Relaxed surfaces of Cu15O8 (R-3m)

Miller indices refer to the conventional cell with roughly a = 6.0 Å, c = 29.0 Å. A slab's termination, or an adsorbate's site, needn't be the most stable one. Unless it was free, the lattice is the bulk crystal's, which may come from another functional.

A (0001) slab (15 Cu and 8 O atoms), relaxed in r2SCAN with the first 11 atoms held:
23
Lattice="5.9666 0 0 -2.9833 5.1672 0 0 0 22.6521" pbc="T T F"
O 0 0 5.904
Cu 1.427 0.824 6.601
Cu 4.539 0.824 6.601
Cu 2.983 3.519 6.601
O 2.983 1.722 6.947
O 0 3.445 8.113
Cu 2.983 1.722 8.786
Cu 0 1.75 8.755
Cu -1.468 4.292 8.755
Cu 1.468 4.292 8.755
O 0 0 9.378
O 2.983 1.722 10.613
Cu 0 0 11.231
Cu -1.48 2.59 11.184
Cu 1.48 2.59 11.184
Cu 0 5.154 11.184
O 0 3.445 11.824
O 0 0 13.1
Cu 1.535 0.886 13.643
Cu 4.432 0.886 13.643
Cu 2.983 3.395 13.643
Cu 0 3.445 13.698
O 2.983 1.722 14.334

A (0001) slab (15 Cu and 8 O atoms), relaxed in r2SCAN with the first 12 atoms held:
23
Lattice="5.9666 0 0 -2.9833 5.1672 0 0 0 22.6521" pbc="T T F"
O 2.983 1.722 5.815
Cu 0 3.445 6.446
Cu 1.535 0.886 6.51
Cu 4.431 0.886 6.51
Cu 2.983 3.394 6.51
O 0 0 7.057
O 0 3.445 8.32
Cu 0 0 8.929
Cu 2.983 0 8.929
Cu -1.492 2.584 8.929
Cu 1.492 2.584 8.929
O 2.983 1.722 9.539
O 0 0 10.756
Cu 0 1.74 11.439
Cu 2.983 1.722 11.381
Cu -1.477 4.297 11.439
Cu 1.477 4.297 11.439
O 0 3.445 12.061
O 2.983 1.722 13.221
Cu 1.426 0.823 13.564
Cu 4.541 0.823 13.564
Cu 2.983 3.521 13.564
O 0 0 14.269

A (0001) slab with H2O added as an adsorbate (45 Cu, 2 H and 25 O atoms), relaxed in r2SCAN with the first 33 atoms held:
72
Lattice="0 10.3345 0 -8.9499 5.1672 0 0 0 22.6521" pbc="T T F"
O 0 0 5.904
O -2.983 5.167 5.904
O -5.967 10.334 5.904
Cu -1.427 0.824 6.601
Cu -2.983 3.519 6.601
Cu -7.523 5.991 6.601
Cu -4.41 5.991 6.601
Cu -1.556 5.991 6.601
Cu -5.967 8.687 6.601
Cu 0 8.687 6.601
Cu -7.394 11.158 6.601
Cu -4.539 11.158 6.601
O -2.983 1.722 6.947
O -5.967 6.89 6.947
O 0 6.89 6.947
O -5.967 3.445 8.113
O 0 3.445 8.113
O -2.983 8.612 8.113
Cu -2.983 1.722 8.786
Cu 0 1.75 8.755
Cu -7.434 4.292 8.755
Cu -4.499 4.292 8.755
Cu -1.468 4.292 8.755
Cu -5.967 6.89 8.786
Cu -2.983 6.917 8.755
Cu 0 6.89 8.786
Cu -7.482 9.459 8.755
Cu -4.451 9.459 8.755
Cu -1.516 9.459 8.755
Cu -5.967 12.085 8.755
O 0 0 9.378
O -2.983 5.167 9.378
O -5.967 10.334 9.378
O -6.035 6.887 10.612
O -3.025 12.012 10.614
O -8.8 12.135 10.607
Cu -7.582 7.776 11.069
Cu -1.42 7.759 11.149
Cu -3.009 10.234 11.092
Cu -1.538 2.587 11.183
Cu -2.884 5.229 11.215
Cu -8.84 5.258 11.23
Cu -4.496 7.702 11.182
Cu -8.896 10.385 11.168
Cu -5.829 10.355 11.223
Cu -4.446 2.632 11.29
Cu -5.914 5.196 11.318
Cu -7.319 12.991 11.281
O -0.085 3.498 11.795
O -2.976 8.516 11.767
O -5.878 3.513 12.054
O -2.723 5.304 13.06
O -8.694 5.374 13.102
O -5.625 10.394 13.084
Cu -8.026 8.784 13.391
Cu -2.29 9.2 13.39
Cu -2.692 3.498 13.488
Cu -1.171 6.22 13.506
Cu -7.222 11.244 13.542
Cu -4.296 6.145 13.561
Cu -4.028 11.206 13.592
Cu -8.759 13.905 13.561
Cu -1.269 1.021 13.742
Cu -7.19 6.315 13.66
Cu -5.666 8.66 13.704
Cu -5.386 3.39 13.823
O -8.641 12.198 14.162
O -2.722 1.891 14.393
O -5.673 6.994 14.386
H -3.956 2.647 15.514
O -4.821 3.112 15.648
H -4.636 3.932 16.12

A (0001) slab with NH3 added as an adsorbate (45 Cu, 3 H, 1 N and 24 O atoms), relaxed in r2SCAN with the first 33 atoms held:
73
Lattice="0 10.3345 0 -8.9499 5.1672 0 0 0 22.6521" pbc="T T F"
O 0 0 5.904
O -2.983 5.167 5.904
O -5.967 10.334 5.904
Cu -1.427 0.824 6.601
Cu -2.983 3.519 6.601
Cu -7.523 5.991 6.601
Cu -4.41 5.991 6.601
Cu -1.556 5.991 6.601
Cu -5.967 8.687 6.601
Cu 0 8.687 6.601
Cu -7.394 11.158 6.601
Cu -4.539 11.158 6.601
O -2.983 1.722 6.947
O -5.967 6.89 6.947
O 0 6.89 6.947
O -5.967 3.445 8.113
O 0 3.445 8.113
O -2.983 8.612 8.113
Cu -2.983 1.722 8.786
Cu 0 1.75 8.755
Cu -7.434 4.292 8.755
Cu -4.499 4.292 8.755
Cu -1.468 4.292 8.755
Cu -5.967 6.89 8.786
Cu -2.983 6.917 8.755
Cu 0 6.89 8.786
Cu -7.482 9.459 8.755
Cu -4.451 9.459 8.755
Cu -1.516 9.459 8.755
Cu -5.967 12.085 8.755
O 0 0 9.378
O -2.983 5.167 9.378
O -5.967 10.334 9.378
O -6.051 6.92 10.611
O -2.999 11.968 10.611
O -8.82 12.131 10.609
Cu -7.598 7.798 11.082
Cu -3.011 10.19 11.083
Cu -1.541 2.572 11.202
Cu -2.897 5.217 11.219
Cu -8.847 5.263 11.228
Cu -4.509 7.712 11.202
Cu -1.431 7.748 11.179
Cu -8.921 10.387 11.18
Cu -5.831 10.372 11.227
Cu -7.325 12.994 11.234
Cu -4.416 2.603 11.257
Cu -5.92 5.21 11.26
O -0.104 3.505 11.816
O -2.983 8.491 11.815
O -5.855 3.509 11.948
O -2.77 5.287 13.071
O -8.702 5.382 13.096
O -5.653 10.434 13.094
Cu -8.051 8.809 13.411
Cu -2.354 9.282 13.41
Cu -1.206 6.191 13.519
Cu -7.26 11.265 13.548
Cu -2.781 3.497 13.552
Cu -4.326 6.169 13.555
Cu -4.079 11.259 13.646
Cu -8.786 13.91 13.551
Cu -1.275 1.05 13.721
Cu -7.201 6.331 13.652
Cu -5.691 8.698 13.719
Cu -5.674 3.582 13.774
O -8.687 12.204 14.178
O -2.728 1.883 14.397
O -5.696 7.025 14.397
N -5.552 3.611 15.676
H -4.698 3.144 15.97
H -5.524 4.571 16.01
H -6.34 13.478 16.114

A (0001) slab (45 Cu and 24 O atoms), relaxed in r2SCAN with the first 33 atoms held:
69
Lattice="0 10.3345 0 -8.9499 5.1672 0 0 0 22.6521" pbc="T T F"
O 0 0 5.904
O -2.983 5.167 5.904
O -5.967 10.334 5.904
Cu -1.427 0.824 6.601
Cu -2.983 3.519 6.601
Cu -7.523 5.991 6.601
Cu -4.41 5.991 6.601
Cu -1.556 5.991 6.601
Cu -5.967 8.687 6.601
Cu 0 8.687 6.601
Cu -7.394 11.158 6.601
Cu -4.539 11.158 6.601
O -2.983 1.722 6.947
O -5.967 6.89 6.947
O 0 6.89 6.947
O -5.967 3.445 8.113
O 0 3.445 8.113
O -2.983 8.612 8.113
Cu -2.983 1.722 8.786
Cu 0 1.75 8.755
Cu -7.434 4.292 8.755
Cu -4.499 4.292 8.755
Cu -1.468 4.292 8.755
Cu -5.967 6.89 8.786
Cu -2.983 6.917 8.755
Cu 0 6.89 8.786
Cu -7.482 9.459 8.755
Cu -4.451 9.459 8.755
Cu -1.516 9.459 8.755
Cu -5.967 12.085 8.755
O 0 0 9.378
O -2.983 5.167 9.378
O -5.967 10.334 9.378
O -5.949 6.956 10.607
O -3.02 12.03 10.609
O -8.874 12.06 10.606
Cu -4.541 2.627 11.076
Cu -7.519 7.783 11.095
Cu -2.985 10.244 11.069
Cu -8.933 10.301 11.137
Cu -1.515 2.569 11.179
Cu -5.912 5.222 11.205
Cu -2.8 5.241 11.223
Cu -8.788 5.295 11.225
Cu -4.425 7.783 11.198
Cu -1.424 7.768 11.2
Cu -5.751 10.449 11.229
Cu -7.392 12.96 11.198
O -0.053 3.433 11.836
O -5.956 3.521 11.88
O -2.926 8.572 11.874
O -2.535 5.36 13.081
O -8.527 5.469 13.083
O -5.418 10.633 13.086
Cu -7.887 9.101 13.293
Cu -2.157 9.471 13.342
Cu -4.817 3.697 13.368
Cu -0.958 6.224 13.548
Cu -8.632 14.002 13.538
Cu -4.135 6.176 13.556
Cu -7.017 6.44 13.575
Cu -5.505 8.864 13.621
Cu -7.028 11.415 13.573
Cu -1.053 1.171 13.746
Cu -2.501 3.647 13.747
Cu -3.888 11.521 13.695
O -5.497 7.167 14.235
O -8.482 12.308 14.174
O -2.464 2.007 14.486
